Relaxed structures: amorphous W41N33Al13Ir13

A learned potential made each cell by melting and quenching, and DFT then relaxed it at 0 K.

A cell of the glass, with its volume free (Al13Ir13N32W40), relaxed in r2SCAN:
98
Lattice="10.9054 0 0 0 10.9054 0 0 0 10.9054" pbc="T T T"
Ir 9.858 9.495 0
Al 9.733 1.02 0.146
W 10.617 5.444 0.166
Ir 4.234 2.05 0.252
Al 6.583 1.366 0.547
W 6.962 5.741 0.655
N 6.791 10.388 0.733
W 4.821 9.891 0.777
W 1.808 1.329 1.023
Ir 10.798 2.947 1.201
N 8.074 4.245 1.239
W 7.288 8.493 1.218
N 2.826 10.302 1.553
Ir 9.831 7.554 1.689
W 3.04 8.131 1.917
W 0.741 9.306 1.887
W 2.837 4.02 1.983
N 2.444 6.108 1.962
N 4.71 4.61 2.213
N 6.518 6.859 2.337
N 6.772 1.806 2.39
Al 3.862 0.725 2.534
Al 8.281 2.913 2.582
Ir 9.56 5.076 2.627
N 5.227 10.427 2.933
W 10.793 0.873 3.023
W 0.845 6.487 3.015
W 5.242 2.876 3.123
N 8.948 0.438 3.296
N 7.487 9.076 3.308
W 5.49 8.494 3.376
Al 5.681 5.565 3.462
Al 9.349 9.367 3.48
W 7.014 0.191 3.646
Al 8.017 6.884 3.575
N 0.713 10.125 3.725
Al 0.127 3.671 3.816
N 1.935 4.335 3.835
N 3.588 8.265 3.974
W 2.594 2.252 4.096
N 0.536 1.954 4.425
W 1.704 8.56 4.447
Ir 7.583 4.23 4.598
N 4.259 2.914 4.901
N 0.749 6.686 5.033
N 2.793 0.623 5.102
N 9.556 9.071 5.319
W 9.721 5.55 5.481
N 7.283 0.018 5.575
Al 1.838 5.091 5.615
Ir 6.115 6.692 5.585
N 0.079 4.086 5.827
W 6.77 2.022 5.922
W 5.164 4.249 6.104
W 4.127 8.27 6.063
Al 8.239 7.898 6.153
W 9.327 10.747 6.373
W 4.035 1.503 6.495
W 0.917 2.45 6.498
N 2.143 8.271 6.52
W 2.032 10.34 6.528
N 0.259 0.535 6.591
W 0.126 8.01 6.638
N 8.621 1.765 6.803
N 4.147 10.209 6.781
Al 6.084 10.37 6.886
Al 8.581 3.683 7.041
N 6.659 3.744 7.344
Ir 2.715 3.9 7.671
W 4.214 6.171 7.722
Ir 6.274 8.146 7.858
W 9.402 6.131 7.999
Ir 8.98 9.004 8.293
W 6.863 5.563 8.454
Al 1.175 5.55 8.621
N 2.248 10.334 8.565
W 0.214 10.456 8.553
W 8.113 1.262 8.722
W 5.133 3.353 8.669
W 4.18 9.592 8.831
Ir 5.598 0.927 8.903
W 2.755 1.446 8.973
W 0.186 2.791 8.999
N 10.345 4.655 9.024
N 10.116 1.152 9.169
Ir 0.334 7.809 9.385
N 3.796 6.226 9.722
W 7.074 9.795 9.738
N 6.567 4.266 9.998
W 8.642 3.929 10.105
W 8.542 7.238 10.211
W 5.35 7.552 10.195
Ir 2.124 3.629 10.459
W 2.048 9.808 10.554
N 8.144 1.979 10.654
N 3.598 8.475 10.72
W 4.641 4.769 10.776
W 2.205 6.682 10.85

A cell of the glass, with its volume free (Al13Ir13N34W42), relaxed in r2SCAN:
102
Lattice="11.0851 0 0 0 11.0851 0 0 0 11.0851" pbc="T T T"
N 7.363 4.504 0.164
W 8.975 10.553 0.455
W 2.692 5.307 0.626
N 5.568 2.56 0.673
W 8.094 6.425 0.694
N 6.16 7.365 0.721
N 8.598 8.46 0.729
N 6.9 10.429 0.787
W 9.26 3.916 0.852
W 1.907 8.243 0.869
W 10.994 1.615 1.088
W -0.001 5.822 1.063
Ir 2.585 0.217 1.16
Al 3.671 2.595 1.211
W 4.899 10.256 1.538
N 3.4 7.01 1.693
W 6.217 4.265 1.769
N 0.155 7.85 2.01
N 9.419 2.262 2.061
N 4.018 4.208 2.109
W 0.298 10.042 2.186
W 5.987 1.466 2.387
N 1.523 5.285 2.531
N 9.343 10.217 2.497
W 6.443 7.233 2.754
W 9.035 7.989 2.756
Al 0.516 3.746 2.904
W 7.278 10.088 2.948
N 5.469 8.954 2.958
Ir 9.452 5.3 3.106
Al 3.342 5.744 3.145
Ir 1.198 1.391 3.328
W 7.991 2.977 3.329
W 3.67 0.81 3.446
N 5.596 5.587 3.362
N 7.596 0.953 3.529
Al 0.592 6.646 3.593
Al 9.629 0.734 3.707
Al 2.392 9.124 3.706
W 4.626 3.374 4.13
N 2.2 7.354 4.426
W 7.292 5.373 4.547
N 3.591 10.28 4.636
N 3.343 4.765 4.803
N 9.354 2.393 4.904
Ir 0.522 10.451 4.882
Ir 7.961 8.638 4.968
W 5.387 9.599 4.98
N 3.836 1.963 5.26
N 6.143 3.739 5.298
W 7.166 0.279 5.441
W 10.007 4.313 5.417
Ir 9.949 6.937 5.435
W 0.144 1.926 5.795
N 0.794 4.01 5.794
Al 3.019 6.336 5.876
W 0.852 8.258 5.957
W 2.583 0.687 6.151
W 7.833 2.801 6.233
W 2.634 3.451 6.218
W 9.382 10.199 6.282
W 6.601 7.184 6.479
N 4.789 6.375 6.652
N 6.426 1.509 6.931
Al 5.575 4.658 6.917
N 5.271 9.09 6.886
N 2.472 7.76 7.025
Ir 8.107 5.276 7.092
N 4.063 3.82 7.57
W 7.236 9.412 7.627
N 3.309 10.611 7.618
W 5.269 0.073 7.684
W 0.623 4.864 7.73
Al 4.206 7.797 7.683
Ir 0.211 10.913 7.759
Al 10.094 7.483 7.924
Ir 1.104 2.22 8.211
Ir 9.625 3.248 8.188
W 2.015 9.349 8.242
W 7.95 1.001 8.287
Ir 7.843 7.194 8.909
W 2.866 4.353 8.998
Ir 9.346 9.669 9.05
N 3.805 8.394 9.338
N 6.017 10.181 9.332
Al 7.756 4.57 9.442
N 4.488 1.038 9.509
W 10.192 1.179 9.728
Ir 10.023 5.614 9.705
Al 1.274 6.513 9.728
Al 2.688 1.544 9.97
N 3.953 5.688 9.991
N 1.169 8.411 9.966
W 4.077 10.178 10.168
N 8.169 1.002 10.361
W 0.545 3.557 10.493
W 0.836 10.402 10.536
W 6.864 8.799 10.563
W 6.17 0.966 10.704
N 2.668 3.344 10.822
W 4.324 7.288 10.96
W 10.441 8.044 11.031

A cell of the glass, with its volume free (Al13Ir13N32W40), relaxed in r2SCAN:
98
Lattice="11.0355 0 0 0 11.0355 0 0 0 11.0355" pbc="T T T"
Ir 5.318 8.373 0.038
W 6.005 10.891 0.383
Al 5.612 3.169 0.486
Ir 0.779 3.583 0.51
N 4.683 4.783 0.521
N 4.458 1.59 0.577
W 2.974 7.888 0.559
Ir 8.154 6.444 0.681
W 2.701 5.174 0.818
Al 0.027 1.222 1.153
Al 7.935 1.684 1.41
N 10.254 7.068 1.441
Al 2.73 2.135 1.46
W 5.799 6.297 1.551
Ir 7.416 8.937 1.625
N 1.669 0.481 1.775
Ir 9.66 3.338 2.163
N 5.112 10.649 2.265
Al 9.703 8.518 2.39
N 2.806 8.587 2.491
Ir 9.383 10.948 2.499
W 5.318 1.681 2.627
W 4.29 4.198 2.674
Al 10.312 5.692 2.7
W 3.129 10.671 2.72
W 5.021 8.542 2.852
W 2.885 6.571 3.046
W 7.393 4.649 3.093
W 1.422 3.994 3.167
W 6.921 10.645 3.507
W 0.61 0.336 3.741
N 1.36 2.175 3.727
Ir 7.721 2.125 3.841
N 8.679 6.045 3.89
W 7.39 7.651 4.089
W 1.498 8.847 4.125
W 5.229 6.094 4.327
W 3.287 1.887 4.382
Ir 9.847 9.293 4.707
Ir 0.932 6.138 4.805
N 5.682 9.618 4.77
Ir 5.62 3.418 4.86
Ir 9.705 3.497 5.096
W 3.068 4.611 5.213
W 3.836 10.23 5.265
W 9.281 0.741 5.389
W 9.709 6.914 5.449
W 7.759 5.026 5.631
N 0.336 0.827 5.845
N 2.416 2.927 6.038
Al 3.034 7.325 6.001
N 2.353 9.1 5.976
W 7.499 9.714 6.014
N 3.882 0.86 6.109
Ir 5.401 8.05 6.124
W 6.84 1.564 6.311
W 0.629 10.041 6.319
Al 0.637 2.626 6.361
W 5.137 5.416 6.907
W 4.149 2.694 6.998
N 6.257 10.956 7.097
N 8.999 10.911 7.288
N 9.607 7.177 7.386
Ir 2.284 5.514 7.473
W 7.52 7.197 7.526
Al 9.437 3.179 7.674
N 7.142 5.131 7.716
Al 0.445 7.047 7.864
N 7.856 2.164 7.98
W 9.449 9.148 7.997
N 0.565 9.005 8.076
N 0.228 2.791 8.157
W 6.337 3.402 8.345
W 5.609 9.517 8.374
N 3.514 9.193 8.73
W 4.34 7.175 8.796
W 7.534 0.211 8.853
N 4.482 2.817 9.028
N 9.445 4.318 9.211
W 3.813 4.711 9.316
W 1.924 9.82 9.281
N 2.281 0.655 9.438
W 0.339 4.581 9.355
N 5.439 0.166 9.52
Al 0.799 1.787 9.621
N 0.207 6.403 9.608
W 6.457 5.864 9.671
Al 3.988 1.231 9.826
W 7.578 8.44 9.87
N 9.619 8.825 10.04
N 3.034 6.429 10.291
N 10.662 0.566 10.402
N 6.975 3.677 10.353
N 7.711 0.866 10.773
Al 10.903 7.679 10.863
N 1.427 8.827 10.853
W 9.237 10.561 10.922
W 8.736 4.199 10.965

A cell of the glass, with its volume free (Al13Ir13N32W40), relaxed in r2SCAN:
98
Lattice="10.9607 0 0 0 10.9607 0 0 0 10.9607" pbc="T T T"
W 1.976 3.583 0.017
W 5.478 0.708 0.336
Ir 1.701 7.915 0.31
W 8.582 5.433 0.706
Ir 3.265 5.765 0.674
Ir 4.583 8.369 0.738
Al 4.582 3.546 0.865
Al 0.506 5.841 0.926
W 9.926 8.13 1.141
W 7.296 9.319 1.111
N 7.364 0.485 1.179
Al 10.61 2.866 1.154
W 9.445 0.25 1.308
N 8.045 7.27 1.332
W 2.816 1.443 1.473
W 7.277 2.534 1.552
W 1.073 10.104 1.814
N 9.215 2.162 2.112
N 7.817 4.368 2.065
N 1.374 2.904 2.166
Al 4.113 10.228 2.177
W 4.533 6.766 2.578
Al 2.409 4.436 2.689
Ir 4.985 2.217 2.823
N 0.677 5.49 2.771
N 10.913 8.479 2.847
N 10.672 0.31 2.864
W 6.764 -0.001 3.111
W 1.631 7.315 3.095
N 7.208 9.035 3.091
Al 7.692 7.228 3.222
N 6.187 6.173 3.325
Al 6.435 4.317 3.418
W 0.964 1.625 3.728
N 3.419 7.683 3.877
N 4.971 10.329 3.858
W 9.045 1.33 4
N 9.13 6.334 4.299
W 3.369 0.575 4.41
W 0.123 5.132 4.631
Ir 3.128 5.626 4.71
W 10.18 7.988 4.671
N 0.789 3.244 4.925
N 1.234 8.32 4.884
N 7.615 0.283 4.975
N 8.599 3.078 4.955
W 4.345 3.223 4.979
N 1.577 0.331 5.099
W 4.415 8.887 5.06
Ir 5.695 5.627 5.498
W 8.645 4.934 5.702
N 9.125 9.075 5.731
N 5.805 2.474 6.048
Ir 10.761 10.919 5.953
W 10.286 2.499 6.224
N 5.191 7.635 6.239
W 2.145 9.482 6.161
N 3.959 10.519 6.236
W 1.023 6.853 6.369
W 7.732 1.87 6.524
W 1.975 4.092 6.495
N 7.51 6.121 6.747
W 7.927 10.279 6.708
W 4.428 1.309 6.989
W 3.57 6.654 7.11
Al 5.865 3.962 7.247
Ir 10.484 4.911 7.528
Al 10.326 8.941 7.453
N 6.299 0.483 7.653
N 2.621 1.556 7.844
N 3.28 4.813 7.812
N 6.966 8.896 7.831
W 6.178 7.048 7.943
N 7.513 3.44 8.08
Al 1.246 0.247 8.221
Ir 9.628 0.482 8.34
Ir 1.737 8.611 8.522
Ir 0.953 2.869 8.56
N 4.915 2.969 8.571
W 8.057 5.372 8.691
Al 9.23 2.808 8.781
W 1.738 5.604 8.989
Al 7.368 0.732 9.254
W 8.353 8.598 9.297
W 5.69 9.65 9.254
W 4.415 4.883 9.425
W 10.45 7.056 9.356
Al 3.799 7.635 9.532
N 4.391 0.162 9.65
W 3.517 2.018 9.657
W 6.477 3.231 9.994
Ir 10.419 4.451 10.191
W 10.877 9.675 10.238
N 6.968 5.147 10.517
Ir 0.764 1.083 10.628
W 6.502 7.065 10.628
W 2.88 10.258 10.64
N 9.003 9.582 10.959

A cell of the glass, with its volume free (Al13Ir13N34W42), relaxed in r2SCAN:
102
Lattice="11.0641 0 0 0 11.0641 0 0 0 11.0641" pbc="T T T"
W 2.636 2.172 0.069
Al 7.66 7.97 0.074
W 3.372 10.454 0.386
Al 7.024 0.608 0.643
Al 7.61 3.317 0.6
W 9.965 10.093 0.671
W 3.983 4.603 0.875
Ir 8.076 5.794 1.053
N 5.347 0.128 1.46
Ir 10.516 4.803 1.454
W 10.575 7.467 1.537
N 6.71 8.634 1.49
N 8.691 0.225 1.566
Ir 0.113 1.437 1.664
Ir 5.507 6.815 1.659
W 2.809 7.214 1.827
Al 1.659 3.68 1.938
W 1.202 9.944 1.857
W 4.359 1.783 2.096
N 3.376 9.24 2.244
Al 5.288 9.537 2.308
N 7.291 2.773 2.362
N 9.399 8.82 2.52
N 4.752 3.65 2.653
W 6.362 4.829 2.858
N 1.045 8.037 2.894
W 7.675 7.952 3.176
W 2.028 1.25 3.276
Al 10.626 3.128 3.346
W 3.678 5.304 3.433
W 0.942 5.992 3.402
W 9.436 10.665 3.36
W 9.094 5.536 3.696
N 3.934 0.83 3.918
N 6.006 8.982 3.939
Al 2.648 8.932 4.028
W 7.871 2.745 4.127
W 10.321 8.14 4.323
Ir 1.742 3.421 4.423
N 8.41 0.874 4.643
W 5.084 7.243 4.578
N 7.358 4.61 4.673
Ir 0.718 10.533 4.679
N 8.666 9.332 4.783
N 9.58 3.428 4.891
N 6.249 2.459 5.247
N 3.494 4.138 5.171
N 0.829 7.092 5.259
N 9.362 6.604 5.432
W 3.455 0.1 5.618
W 5.404 4.333 5.604
W 7.208 6.388 5.618
W 6.842 9.225 5.739
W 2.531 6.001 5.795
W 9.505 10.981 6.143
W 10.982 3.274 6.235
W 7.032 1.089 6.298
Ir 3.844 8.449 6.428
W 1.309 8.836 6.54
N 3.12 1.673 6.704
N 10.266 1.532 6.905
N 0.901 4.955 6.906
W 10.723 6.616 6.887
N 7.434 7.938 6.927
W 1.249 0.78 7.012
W 2.637 3.588 7.029
Ir 5.354 10.592 7.34
W 4.543 5.862 7.606
N 7.608 2.187 7.776
N 9.156 10.31 7.924
Ir 5.553 3.52 8.078
N 0.896 10.12 8.094
N 9.874 7.673 8.345
W 7.986 6.72 8.424
N 9.352 5.186 8.561
Al 2.216 7.064 8.558
W 3.578 1.408 8.712
W 2.922 9.836 8.69
Al 7.511 10.04 8.682
Al 0.531 4.735 8.762
N 6.031 6.443 8.754
W 5.308 8.325 8.779
W 9.335 1.275 8.861
W 8.066 3.773 8.908
Al 6.223 1.167 9.018
Ir 1.029 2.469 9.005
Al 10.427 9.331 8.963
W 3.306 4.274 9.435
N 7.212 8.46 9.468
N 7.594 0.328 9.923
W 10.182 6.545 10.062
N 10.229 11.012 10.074
W 1.206 0.065 10.163
N 4.272 9.107 10.212
N 8.859 2.676 10.362
W 6.107 5.211 10.367
Ir 3.855 6.969 10.487
Ir 5.233 2.634 10.649
Ir 1.407 8.309 10.742
Al 10.659 3 10.868
N 9.543 8.342 10.941
W 1.511 5.589 11.058
